Relaxed structures from a DFT study of these cases:
- dichlorobis(cyclopentadienyl)hafnium adsorbed on a full inhibitor layer of acetylacetone (enol) (bound by Hacac + OH* → C5H7O2* + H2O; 3.3 per nm²) on amorphous HfO2 with 6.7 OH per nm²
- the reaction [C5H7O2]* + HfCp2Cl2 → Cl* + [C5H7O2]Hf(C5H5)2Cl* (HfCp2Cl2 = dichlorobis(cyclopentadienyl)hafnium) at a full inhibitor layer of acetylacetone (enol) (bound by Hacac + OH* → C5H7O2* + H2O; 3.3 per nm²) on amorphous HfO2 with 6.7 OH per nm²
- the reaction O-H* + HfCp2Cl2 → O-Hf(C5H5)2Cl* + HCl (HfCp2Cl2 = dichlorobis(cyclopentadienyl)hafnium) at a full inhibitor layer of acetylacetone (enol) (bound by Hacac + OH* → C5H7O2* + H2O; 3.3 per nm²) on amorphous HfO2 with 6.7 OH per nm²
- the reaction O-H* + HfCp2Cl2 → O-Hf(C5H5)Cl2* + CpH (HfCp2Cl2 = dichlorobis(cyclopentadienyl)hafnium) at a full inhibitor layer of acetylacetone (enol) (bound by Hacac + OH* → C5H7O2* + H2O; 3.3 per nm²) on amorphous HfO2 with 6.7 OH per nm²
- dichlorobis(cyclopentadienyl)hafnium adsorbed on a full inhibitor layer of acetylacetone (enol) (bound by Hacac + OH* → C5H7O2* + H2O; 3.3 per nm²), less one molecule per cell, on amorphous HfO2 with 6.7 OH per nm²
- the reaction [C5H7O2]* + HfCp2Cl2 → Cl* + [C5H7O2]Hf(C5H5)2Cl* (HfCp2Cl2 = dichlorobis(cyclopentadienyl)hafnium) at a full inhibitor layer of acetylacetone (enol) (bound by Hacac + OH* → C5H7O2* + H2O; 3.3 per nm²), less one molecule per cell, on amorphous HfO2 with 6.7 OH per nm²
- the reaction O-H* + HfCp2Cl2 → O-Hf(C5H5)Cl2* + CpH (HfCp2Cl2 = dichlorobis(cyclopentadienyl)hafnium) at a full inhibitor layer of acetylacetone (enol) (bound by Hacac + OH* → C5H7O2* + H2O; 3.3 per nm²), less one molecule per cell, on amorphous HfO2 with 6.7 OH per nm²
- the reaction O-H* + HfCp2Cl2 → O-Hf(C5H5)2Cl* + HCl (HfCp2Cl2 = dichlorobis(cyclopentadienyl)hafnium) at a full inhibitor layer of acetylacetone (enol) (bound by Hacac + OH* → C5H7O2* + H2O; 3.3 per nm²), less one molecule per cell, on amorphous HfO2 with 6.7 OH per nm²

They can include metastable forms and reference structures, such as a clean host or a free molecule. Learned potentials proposed many of the starting structures, and made any amorphous part.

A slab (C25Cl2H42Hf29O66), relaxed in r2SCAN+rVV10 with the first 49 atoms held:
164
Lattice="11.0452 0 0 -0.3012 10.8186 0 0 0 32.5" pbc="T T F"
H 3.936 6.808 6
O 4.147 7.473 6.655
H 0.503 1.544 7.021
H 2.618 3.776 7.005
O 1.034 0.885 7.479
O 1.971 3.436 7.627
H 6.892 8.544 7.691
O 1.544 9.102 7.869
O 9.528 8.735 8.066
Hf 3.057 7.979 8.209
H 4.377 10.627 8.22
O 2.018 6.307 8.3
O 4.565 9.685 8.312
O 6.901 8.257 8.61
Hf -0.088 9.996 8.559
O 10.165 4.413 8.75
Hf 2.333 1.742 8.914
O 4.261 1.958 8.916
Hf 1.026 4.792 8.981
H 6.879 6.044 8.958
O 9.872 0.572 9.287
O 6.962 5.309 9.578
O 7.571 2.533 9.751
Hf 8.725 8.243 9.782
O 1.72 0.124 9.932
Hf 5.617 9.168 10.042
O 1.548 3.061 10.13
Hf 8.717 4.309 10.109
O 3.958 7.954 10.117
Hf 5.618 2.347 10.356
O 9.403 6.454 10.389
O 10.53 9.066 10.431
O 5.564 0.263 10.567
Hf 8.797 1.012 10.78
O 7.66 9.826 10.836
O 0.983 5.385 10.872
O 5.046 4.194 10.951
O 6.887 7.56 10.973
O 9.74 2.813 11.216
Hf 6.206 5.764 11.69
O 1.466 8.172 11.661
Hf 0.733 10.249 11.7
Hf -0.152 6.857 11.828
Hf 0.517 3.438 11.92
O 7.726 4.499 11.956
O 4.279 2.079 12.061
O 6.846 1.814 12.203
Hf 3.387 7.977 12.179
O 5.192 9.052 12.168
O 9.96 0.17 12.252
O 1.009 1.494 12.362
O 4.17 6.149 12.379
O 10.28 5.043 12.58
O 2.805 10.184 12.604
Hf 5.142 0.311 12.682
Hf 7.361 8.709 12.744
Hf 4.007 3.959 12.765
O 9.413 8.119 12.756
O 2.03 4.152 13.187
O 6.828 6.865 13.425
Hf 7.389 3.192 13.62
O 5.758 4.356 13.598
O 6.61 10.43 13.576
O 0.443 9.897 13.703
O 0.431 6.876 13.893
Hf 10.704 1.056 13.963
O -0.082 3.123 14.178
O 8.807 1.792 14.306
O 2.984 8.107 14.3
Hf 10.325 5.138 14.544
O 4.363 0.291 14.628
O 3.744 2.948 14.589
O 8.344 4.745 14.737
Hf 10.123 8.619 14.688
Hf 2.241 10.111 14.725
O 7.967 8.718 14.813
O 1.495 1.143 15.074
Hf 1.833 3.177 15.089
Hf 7.864 0.191 15.214
O 6.469 1.92 15.219
Hf 7.54 6.684 15.325
O 9.597 10.532 15.345
H 4.894 7.306 15.369
Hf 1.8 6.935 15.536
O 9.609 6.829 15.567
O 0.962 4.969 15.716
O 0.949 8.715 15.878
Hf 4.616 1.812 16.031
O 5.61 7.026 15.955
H 6.072 3.86 16.483
O 3.314 6.221 16.498
O 5.136 3.848 16.726
O 3.328 0.054 16.863
O 2.699 2.758 16.959
O 7.116 5.404 17.012
O 6.939 10.545 17.029
H 8.693 3.187 17.107
H 7.127 9.61 17.226
O 7.873 7.864 17.325
H 2.93 3.483 17.559
Hf 4.892 5.748 17.559
H 0.543 10.457 17.649
C 8.073 5.057 17.853
O 5.342 1.553 18.005
C 8.244 3.589 18.026
C 2.891 0.015 18.087
H 7.27 3.108 18.133
H 1.425 9.057 18.198
C 8.561 7.416 18.274
H 0.368 4.25 18.386
Cl 0.913 6.643 18.412
C 1.308 10.13 18.356
H 10.835 1.717 18.501
C 8.801 6.027 18.478
O 5.204 7.506 18.717
H 10.152 8.697 18.738
H 8.873 3.335 18.873
O 3.477 5.095 18.915
C 4.789 1.247 19.099
H 6.161 9.869 19.139
C 3.562 0.571 19.169
H 1.377 1.873 19.2
H 9.54 5.747 19.201
C 9.193 8.42 19.186
H 8.575 9.316 19.241
C 0.332 2.187 19.333
C 0.215 3.667 19.287
O 6.002 4.991 19.426
H 0.983 10.303 19.381
C 5.864 7.855 19.755
C 5.908 9.317 20.049
H 3.123 0.437 20.148
H 6.569 1.386 20.23
Hf 2.178 5.357 20.206
H 9.386 8.015 20.179
C 5.518 1.666 20.331
H 3.205 8.206 20.27
H 4.911 9.652 20.345
H 5.469 2.756 20.369
C 6.502 5.569 20.426
C 10.738 4.094 20.474
C 6.503 6.962 20.612
C 10.841 1.829 20.672
H 10.467 5.111 20.735
H 0.599 8.122 20.807
H 6.606 9.556 20.849
H 7.703 3.9 21.008
C 2.74 7.599 21.033
H 10.79 0.82 21.056
H 5.091 1.256 21.243
C 10.492 2.952 21.335
C 1.359 7.555 21.32
Cl 2.757 3.282 21.357
C 7.128 4.697 21.48
H 7.003 7.365 21.482
H 4.445 6.468 21.925
C 3.386 6.666 21.891
H 6.333 4.219 22.061
H 7.761 5.264 22.162
H 10.112 3.015 22.345
C 1.146 6.605 22.342
C 2.396 6.06 22.696
H 0.194 6.337 22.777
H 2.566 5.279 23.418

A slab (C20Cl2H36Hf29O66), relaxed in r2SCAN+rVV10 with the first 49 atoms held:
153
Lattice="11.0452 0 0 -0.3012 10.8186 0 0 0 32.5" pbc="T T F"
H 3.936 6.808 6
O 4.147 7.473 6.655
H 0.503 1.544 7.021
H 2.618 3.776 7.005
O 1.034 0.885 7.479
O 1.971 3.436 7.627
H 6.892 8.544 7.691
O 1.544 9.102 7.869
O 9.528 8.735 8.066
Hf 3.057 7.979 8.209
H 4.377 10.627 8.22
O 2.018 6.307 8.3
O 4.565 9.685 8.312
O 6.901 8.257 8.61
Hf -0.088 9.996 8.559
O 10.165 4.413 8.75
Hf 2.333 1.742 8.914
O 4.261 1.958 8.916
Hf 1.026 4.792 8.981
H 6.879 6.044 8.958
O 9.872 0.572 9.287
O 6.962 5.309 9.578
O 7.571 2.533 9.751
Hf 8.725 8.243 9.782
O 1.72 0.124 9.932
Hf 5.617 9.168 10.042
O 1.548 3.061 10.13
Hf 8.717 4.309 10.109
O 3.958 7.954 10.117
Hf 5.618 2.347 10.356
O 9.403 6.454 10.389
O 10.53 9.066 10.431
O 5.564 0.263 10.567
Hf 8.797 1.012 10.78
O 7.66 9.826 10.836
O 0.983 5.385 10.872
O 5.046 4.194 10.951
O 6.887 7.56 10.973
O 9.74 2.813 11.216
Hf 6.206 5.764 11.69
O 1.466 8.172 11.661
Hf 0.733 10.249 11.7
Hf -0.152 6.857 11.828
Hf 0.517 3.438 11.92
O 7.726 4.499 11.956
O 4.279 2.079 12.061
O 6.846 1.814 12.203
Hf 3.387 7.977 12.179
O 5.192 9.052 12.168
O 9.96 0.17 12.246
O 1.005 1.497 12.353
O 4.173 6.152 12.379
O 10.279 5.048 12.586
O 2.805 10.192 12.602
Hf 5.139 0.309 12.684
Hf 4.011 3.956 12.764
O 9.409 8.119 12.765
Hf 7.36 8.699 12.752
O 2.034 4.163 13.186
O 6.836 6.856 13.442
Hf 7.388 3.192 13.618
O 5.758 4.357 13.598
O 6.616 10.424 13.574
O 0.434 9.897 13.699
O 0.426 6.879 13.893
Hf 10.695 1.062 13.953
O -0.084 3.132 14.171
O 8.804 1.797 14.304
O 2.991 8.11 14.292
O 4.374 0.262 14.645
O 3.752 2.92 14.568
Hf 10.32 5.136 14.552
Hf 10.118 8.621 14.691
Hf 2.227 10.123 14.728
O 8.336 4.747 14.759
O 7.961 8.705 14.835
O 1.484 1.158 15.039
Hf 1.84 3.188 15.078
Hf 7.856 0.195 15.215
O 6.473 1.908 15.213
O 9.589 10.535 15.336
Hf 7.554 6.678 15.354
H 4.908 7.256 15.386
Hf 1.808 6.941 15.5
O 9.617 6.83 15.593
O 0.957 4.981 15.72
O 0.955 8.719 15.861
Hf 4.612 1.793 16.032
O 5.615 6.962 15.976
O 3.309 6.149 16.442
H 6.169 3.786 16.473
O 5.231 3.786 16.706
O 3.18 0.067 16.834
O 2.756 2.762 16.891
O 6.878 10.554 17.015
O 7.156 5.417 17.09
H 8.673 3.203 17.221
H 7.085 9.633 17.248
H 0.564 0.376 17.285
O 7.874 7.872 17.405
Hf 4.863 5.657 17.521
H 2.922 3.427 17.582
H 0.709 9.606 17.835
C 2.555 0.238 17.962
C 8.093 5.087 17.956
O 5.167 1.491 18.077
C 0.824 10.665 18.06
C 8.282 3.627 18.156
H 7.318 3.144 18.339
Cl 0.963 6.994 18.359
C 8.517 7.446 18.395
C 8.794 6.063 18.611
O 3.373 4.779 18.735
O 4.912 7.444 18.673
H 0.719 0.09 19.04
H 8.982 3.404 18.956
H 9.976 8.849 18.992
C 3.167 0.784 19.087
C 4.447 1.345 19.108
H 5.782 9.885 19.087
Cl 0.473 3.299 19.422
H 9.501 5.779 19.378
C 9.027 8.461 19.373
H 8.33 9.298 19.432
O 5.881 5.048 19.451
Hf 1.844 5.212 19.691
C 5.491 7.881 19.723
H 2.583 0.821 19.997
C 5.392 9.349 19.96
H 4.337 9.629 20.03
H 5.016 2.962 20.313
C 5.022 1.869 20.387
C 6.328 5.684 20.446
H 9.203 8.032 20.359
H 6.066 1.562 20.467
C 6.173 7.066 20.628
H 5.917 9.663 20.861
H 7.883 4.34 20.993
H 3.259 7.572 21.152
H 4.463 1.549 21.266
C 7.07 4.881 21.48
C 2.649 6.742 21.473
H 6.612 7.526 21.503
H 0.595 7.598 21.451
C 1.241 6.754 21.643
H 4.141 5.114 21.749
C 3.115 5.445 21.793
H 6.405 4.127 21.909
C 0.837 5.468 22.045
C 1.992 4.65 22.124
H 10.867 5.138 22.211
H 7.468 5.502 22.281
H 2.008 3.602 22.383

A slab (C15H32Hf28O66), relaxed in r2SCAN+rVV10 with the first 49 atoms held:
141
Lattice="11.0452 0 0 -0.3012 10.8186 0 0 0 30" pbc="T T F"
H 3.936 6.808 6
O 4.147 7.473 6.655
H 0.503 1.544 7.021
H 2.618 3.776 7.005
O 1.034 0.885 7.479
O 1.971 3.436 7.627
H 6.892 8.544 7.691
O 1.544 9.102 7.87
O 9.528 8.735 8.066
Hf 3.057 7.979 8.209
H 4.377 10.627 8.22
O 2.018 6.307 8.3
O 4.565 9.685 8.312
O 6.901 8.257 8.61
Hf -0.088 9.996 8.559
O 10.165 4.413 8.75
Hf 2.333 1.742 8.914
O 4.261 1.958 8.916
Hf 1.026 4.792 8.981
H 6.879 6.044 8.958
O 9.872 0.572 9.287
O 6.962 5.309 9.578
O 7.571 2.533 9.751
Hf 8.725 8.243 9.782
O 1.72 0.124 9.932
Hf 5.617 9.168 10.042
O 1.548 3.061 10.13
Hf 8.717 4.309 10.109
O 3.958 7.954 10.117
Hf 5.618 2.347 10.356
O 9.403 6.454 10.389
O 10.53 9.066 10.431
O 5.564 0.263 10.567
Hf 8.797 1.012 10.78
O 7.66 9.826 10.836
O 0.983 5.385 10.872
O 5.046 4.194 10.951
O 6.887 7.56 10.973
O 9.74 2.813 11.216
Hf 6.206 5.764 11.69
O 1.466 8.172 11.661
Hf 0.733 10.249 11.7
Hf -0.152 6.857 11.828
Hf 0.517 3.438 11.92
O 7.726 4.499 11.956
O 4.279 2.079 12.061
O 6.846 1.814 12.203
Hf 3.387 7.977 12.179
O 5.192 9.052 12.168
O 9.976 0.18 12.26
O 1.014 1.497 12.36
O 4.185 6.155 12.38
O 10.287 5.044 12.597
O 2.797 10.202 12.606
Hf 5.131 0.314 12.682
Hf 7.366 8.684 12.747
Hf 4.056 3.938 12.821
O 9.416 8.115 12.773
O 2.066 4.098 13.157
O 6.807 6.869 13.478
O 6.665 10.457 13.493
Hf 7.424 3.198 13.587
O 5.798 4.371 13.599
O 0.441 9.924 13.721
O 0.396 6.862 13.906
Hf 10.761 1.083 13.983
O -0.038 3.157 14.185
O 8.847 1.782 14.278
O 3.003 8.112 14.261
O 3.846 2.769 14.615
Hf 10.257 5.14 14.58
O 4.41 0.168 14.666
Hf 10.122 8.622 14.708
Hf 2.232 10.117 14.741
O 8.289 4.768 14.761
O 7.94 8.748 14.818
H 5.049 6.307 15.047
Hf 7.871 0.186 15.123
O 1.529 1.223 15.1
O 6.526 1.927 15.056
Hf 1.922 3.324 15.062
O 3.221 5.252 15.302
Hf 7.502 6.675 15.427
Hf 1.863 6.847 15.368
O 9.599 10.54 15.395
O 9.556 6.863 15.613
O 0.787 4.982 15.841
O 0.964 8.651 15.836
O 5.479 6.351 15.92
Hf 4.83 1.674 16.04
O 6.225 10.808 16.649
H 6.471 3.93 16.79
O 3.162 0.06 16.882
O 3.046 3.104 16.929
O 5.541 3.663 16.872
H 6.08 9.915 16.986
Hf 4.132 5.116 17.064
H 0.51 0.141 17.225
O 7.702 5.333 17.204
O 7.433 7.996 17.213
O 2.777 6.83 17.261
H 2.668 2.926 17.8
H 0.752 9.447 17.865
C 2.49 0.206 17.977
H 2.642 7.415 18.008
C 0.787 10.523 18.046
O 5.074 1.507 18.235
C 8.166 7.947 18.249
H 9.159 9.809 18.197
C 8.29 5.506 18.313
H 9.343 3.677 18.54
O 5.166 6.262 18.628
C 8.649 6.762 18.815
O 3.106 4.584 18.944
C 8.495 9.269 18.88
H 7.595 9.878 18.977
H 0.331 10.772 19.002
C 3.01 0.821 19.118
H 7.691 3.641 19.138
C 8.593 4.256 19.088
C 4.304 1.362 19.215
H 5.515 8.77 19.417
C 4.711 6.829 19.664
H 9.219 6.816 19.732
H 8.989 9.166 19.846
H 2.39 0.822 20.004
C 2.832 5.286 19.97
H 8.961 4.462 20.092
H 0.77 4.865 20.178
C 5.489 7.997 20.19
C 3.54 6.43 20.334
H 6.523 7.691 20.363
C 4.825 1.826 20.547
H 4.999 2.904 20.491
H 5.791 1.355 20.735
C 1.673 4.807 20.792
H 1.819 3.753 21.04
H 5.061 8.409 21.102
H 3.24 6.97 21.221
H 4.144 1.609 21.368
H 1.532 5.386 21.702

A slab (C25Cl2H42Hf29O66), relaxed in r2SCAN+rVV10 with the first 49 atoms held:
164
Lattice="11.0452 0 0 -0.3012 10.8186 0 0 0 32.5" pbc="T T F"
H 3.936 6.808 6
O 4.147 7.473 6.655
H 0.503 1.544 7.021
H 2.618 3.776 7.005
O 1.034 0.885 7.479
O 1.971 3.436 7.627
H 6.892 8.544 7.691
O 1.544 9.102 7.869
O 9.528 8.735 8.066
Hf 3.057 7.979 8.209
H 4.377 10.627 8.22
O 2.018 6.307 8.3
O 4.565 9.685 8.312
O 6.901 8.257 8.61
Hf -0.088 9.996 8.559
O 10.165 4.413 8.75
Hf 2.333 1.742 8.914
O 4.261 1.958 8.916
Hf 1.026 4.792 8.981
H 6.879 6.044 8.958
O 9.872 0.572 9.287
O 6.962 5.309 9.578
O 7.571 2.533 9.751
Hf 8.725 8.243 9.782
O 1.72 0.124 9.932
Hf 5.617 9.168 10.042
O 1.548 3.061 10.13
Hf 8.717 4.309 10.109
O 3.958 7.954 10.117
Hf 5.618 2.347 10.356
O 9.403 6.454 10.389
O 10.53 9.066 10.431
O 5.564 0.263 10.567
Hf 8.797 1.012 10.78
O 7.66 9.826 10.836
O 0.983 5.385 10.872
O 5.046 4.194 10.951
O 6.887 7.56 10.973
O 9.74 2.813 11.216
Hf 6.206 5.764 11.69
O 1.466 8.172 11.661
Hf 0.733 10.249 11.7
Hf -0.152 6.857 11.828
Hf 0.517 3.438 11.92
O 7.726 4.499 11.956
O 4.279 2.079 12.061
O 6.846 1.814 12.203
Hf 3.387 7.977 12.179
O 5.192 9.052 12.168
O 9.962 0.174 12.264
O 0.992 1.487 12.332
O 4.18 6.144 12.357
O 10.279 5.051 12.589
O 2.806 10.215 12.6
Hf 5.167 0.312 12.669
Hf 4.026 3.957 12.832
O 9.402 8.114 12.76
Hf 7.36 8.679 12.754
O 2.041 4.056 13.207
O 6.792 6.856 13.494
O 6.664 10.43 13.529
Hf 7.438 3.182 13.586
O 5.785 4.302 13.628
O 0.451 9.902 13.697
O 0.396 6.899 13.869
Hf 10.756 1.076 13.976
O -0.059 3.152 14.159
O 8.849 1.78 14.268
O 3.066 8.15 14.254
O 4.448 0.211 14.648
Hf 10.273 5.121 14.563
O 3.772 2.847 14.719
Hf 10.133 8.617 14.683
Hf 2.254 10.159 14.692
O 8.293 4.764 14.759
O 7.954 8.705 14.831
O 1.603 1.183 14.992
O 6.557 1.845 15.131
O 3.34 5.438 15.147
Hf 7.925 0.155 15.165
Hf 1.819 3.276 15.166
Hf 1.855 6.892 15.308
O 9.634 10.513 15.347
Hf 7.555 6.658 15.418
H 5.011 7.068 15.355
O 9.59 6.835 15.585
O 0.861 5.083 15.737
O 0.986 8.685 15.818
Hf 4.813 1.746 15.986
O 5.516 6.709 16.107
O 5.507 3.758 16.706
H 6.457 3.969 16.746
O 3.323 0.179 16.878
Hf 4.154 5.234 16.864
O 6.754 10.547 16.917
O 2.953 3.469 17.109
H 6.971 9.623 17.131
O 7.561 5.304 17.184
O 2.708 6.789 17.249
Cl 0.141 2.568 17.284
O 7.825 7.923 17.295
H 2.214 3.311 17.724
H 1.157 9.314 17.72
H 0.933 0.126 18.04
H 2.429 7.247 18.044
O 5.364 1.569 18.065
C 2.708 10.732 18.099
H 5.619 7.913 18.217
C 8.179 5.287 18.295
C 8.558 7.701 18.307
H 9.863 9.363 18.292
C 1.355 10.18 18.361
H 8.923 3.32 18.508
C 8.798 6.424 18.83
H 7.217 3.499 18.912
C 5.109 0.812 19.038
C 8.197 3.974 19.008
O 4.408 5.689 19.03
C 9.129 8.919 18.97
H 8.346 9.67 19.093
C 3.894 0.122 19.161
C 5.511 7.759 19.295
H 1.202 9.953 19.416
C 4.364 6.848 19.543
H 7.039 0.238 19.551
H 6.427 7.253 19.614
H 0.115 3.811 19.686
H 9.369 6.324 19.744
H 5.413 8.72 19.793
H 1.711 1.707 19.888
H 9.603 8.707 19.928
C 6.187 0.686 20.07
H 8.471 4.069 20.058
H 3.334 10.508 20.119
H 4.464 3.373 20.162
C 3.272 7.363 20.289
H 6.506 1.671 20.415
H 3.3 8.431 20.448
C 0.252 3.229 20.585
C 1.114 2.116 20.691
H 5.903 0.071 20.923
O 2.047 5.431 20.906
C 2.188 6.712 20.851
H 0.154 7.26 20.957
C 4.365 3.357 21.239
H 1.254 8.573 21.426
C 1.084 7.5 21.48
H 3.808 1.257 21.667
C 10.706 3.448 21.846
H 4.803 5.469 21.799
C 1.022 1.62 22.021
C 4.012 2.247 22.037
Hf 2.113 3.834 22.146
H 10.037 4.254 22.109
C 4.551 4.466 22.106
H 1.541 0.762 22.421
H 0.956 7.19 22.519
C 0.125 2.444 22.733
C 3.934 2.673 23.384
C 4.291 4.045 23.422
H 10.91 2.352 23.776
Cl 1.411 5.03 24.125
H 3.667 2.062 24.235
H 4.306 4.666 24.302

A slab (C25Cl2H42Hf29O66), relaxed in r2SCAN+rVV10 with the first 49 atoms held:
164
Lattice="11.0452 0 0 -0.3012 10.8186 0 0 0 32.5" pbc="T T F"
H 3.936 6.808 6
O 4.147 7.473 6.655
H 0.503 1.544 7.021
H 2.618 3.776 7.005
O 1.034 0.885 7.479
O 1.971 3.436 7.627
H 6.892 8.544 7.691
O 1.544 9.102 7.869
O 9.528 8.735 8.066
Hf 3.057 7.979 8.209
H 4.377 10.627 8.22
O 2.018 6.307 8.3
O 4.565 9.685 8.312
O 6.901 8.257 8.61
Hf -0.088 9.996 8.559
O 10.165 4.413 8.75
Hf 2.333 1.742 8.914
O 4.261 1.958 8.916
Hf 1.026 4.792 8.981
H 6.879 6.044 8.958
O 9.872 0.572 9.287
O 6.962 5.309 9.578
O 7.571 2.533 9.751
Hf 8.725 8.243 9.782
O 1.72 0.124 9.932
Hf 5.617 9.168 10.042
O 1.548 3.061 10.13
Hf 8.717 4.309 10.109
O 3.958 7.954 10.117
Hf 5.618 2.347 10.356
O 9.403 6.454 10.389
O 10.53 9.066 10.431
O 5.564 0.263 10.567
Hf 8.797 1.012 10.78
O 7.66 9.826 10.836
O 0.983 5.385 10.872
O 5.046 4.194 10.951
O 6.887 7.56 10.973
O 9.74 2.813 11.216
Hf 6.206 5.764 11.69
O 1.466 8.172 11.661
Hf 0.733 10.249 11.7
Hf -0.152 6.857 11.828
Hf 0.517 3.438 11.92
O 7.726 4.499 11.956
O 4.279 2.079 12.061
O 6.846 1.814 12.203
Hf 3.387 7.977 12.179
O 5.192 9.052 12.168
O 9.966 0.168 12.261
O 0.991 1.484 12.342
O 4.18 6.14 12.356
O 10.288 5.046 12.603
O 2.799 10.21 12.592
Hf 5.16 0.315 12.662
Hf 7.371 8.678 12.737
O 9.409 8.11 12.762
Hf 4.039 3.951 12.86
O 2.054 3.989 13.217
O 6.804 6.857 13.479
O 6.687 10.446 13.488
Hf 7.454 3.192 13.576
O 5.797 4.311 13.634
O 0.449 9.905 13.704
O 0.393 6.895 13.873
Hf 10.768 1.072 13.983
O 8.856 1.755 14.238
O -0.061 3.148 14.189
O 3.074 8.142 14.251
O 4.446 0.177 14.628
Hf 10.274 5.12 14.582
Hf 10.137 8.618 14.69
Hf 2.253 10.145 14.7
O 3.802 2.791 14.833
O 8.294 4.77 14.778
O 7.948 8.727 14.807
O 1.585 1.173 15.039
O 6.586 1.875 15.04
Hf 7.915 0.16 15.116
O 3.324 5.391 15.055
Hf 1.841 3.256 15.191
H 4.987 7.043 15.25
Hf 1.868 6.87 15.301
Hf 7.545 6.682 15.409
O 9.621 10.514 15.371
O 9.58 6.855 15.609
O 0.864 5.087 15.749
O 1.001 8.666 15.809
Hf 4.933 1.612 16.025
O 5.493 6.698 16.008
O 5.572 3.691 16.667
Hf 4.207 5.153 16.749
O 6.265 10.761 16.654
H 6.513 3.91 16.769
O 3.317 0.051 16.877
H 6.169 9.866 17.001
O 2.843 3.598 17.159
O 7.52 5.391 17.209
O 2.813 6.762 17.213
O 7.639 8.06 17.225
Cl 0.04 2.639 17.39
H 2.061 3.555 17.737
H 1.052 9.245 17.719
H 2.775 7.467 17.859
H 0.892 0.081 17.998
C 2.653 10.626 18.089
O 5.177 1.655 18.173
H 5.469 7.78 18.202
C 8.229 7.913 18.335
C 1.281 10.114 18.342
C 8.001 5.475 18.386
H 9.391 9.686 18.379
H 8.79 3.532 18.661
O 4.615 5.452 18.913
C 8.446 6.672 18.95
C 8.66 9.18 19.018
H 7.078 3.686 19.059
C 8.05 4.183 19.142
H 7.808 9.86 19.098
C 3.792 0.051 19.185
C 4.879 0.928 19.161
H 0.029 4.669 19.298
C 5.201 7.732 19.257
H 2.35 5.921 19.375
H 4.236 8.238 19.387
H 1.111 9.923 19.401
H 2.058 2.128 19.567
C 5.034 6.32 19.718
H 8.91 6.65 19.924
H 5.921 8.28 19.864
H 9.098 9.007 20
H 6.775 1.038 20.108
C 0.385 5.267 20.128
H 3.176 10.48 20.144
H 10.587 2.612 20.228
H 8.302 4.322 20.193
C 1.613 5.955 20.159
C 5.723 1.128 20.39
C 1.665 2.106 20.573
H 5.578 2.149 20.757
C 0.323 2.366 20.93
C 5.327 6.023 21.081
H 5.492 0.416 21.182
C 10.772 5.511 21.367
C 1.719 6.633 21.401
O 3.748 4.314 21.567
H 6.043 6.681 21.558
H 9.813 5.117 21.668
H 2.56 7.221 21.738
H 3.426 1.552 21.822
C 2.373 1.775 21.758
Hf 1.745 4.18 21.901
C 4.771 5.056 21.886
C 0.538 6.376 22.133
C 0.214 2.251 22.335
C 1.483 1.865 22.842
H 10.367 2.413 22.923
H 0.325 6.724 23.13
C 5.309 4.827 23.263
H 5.583 3.772 23.356
H 6.181 5.444 23.47
H 1.728 1.722 23.882
H 4.532 5.013 24.007
Cl 1.874 4.604 24.283
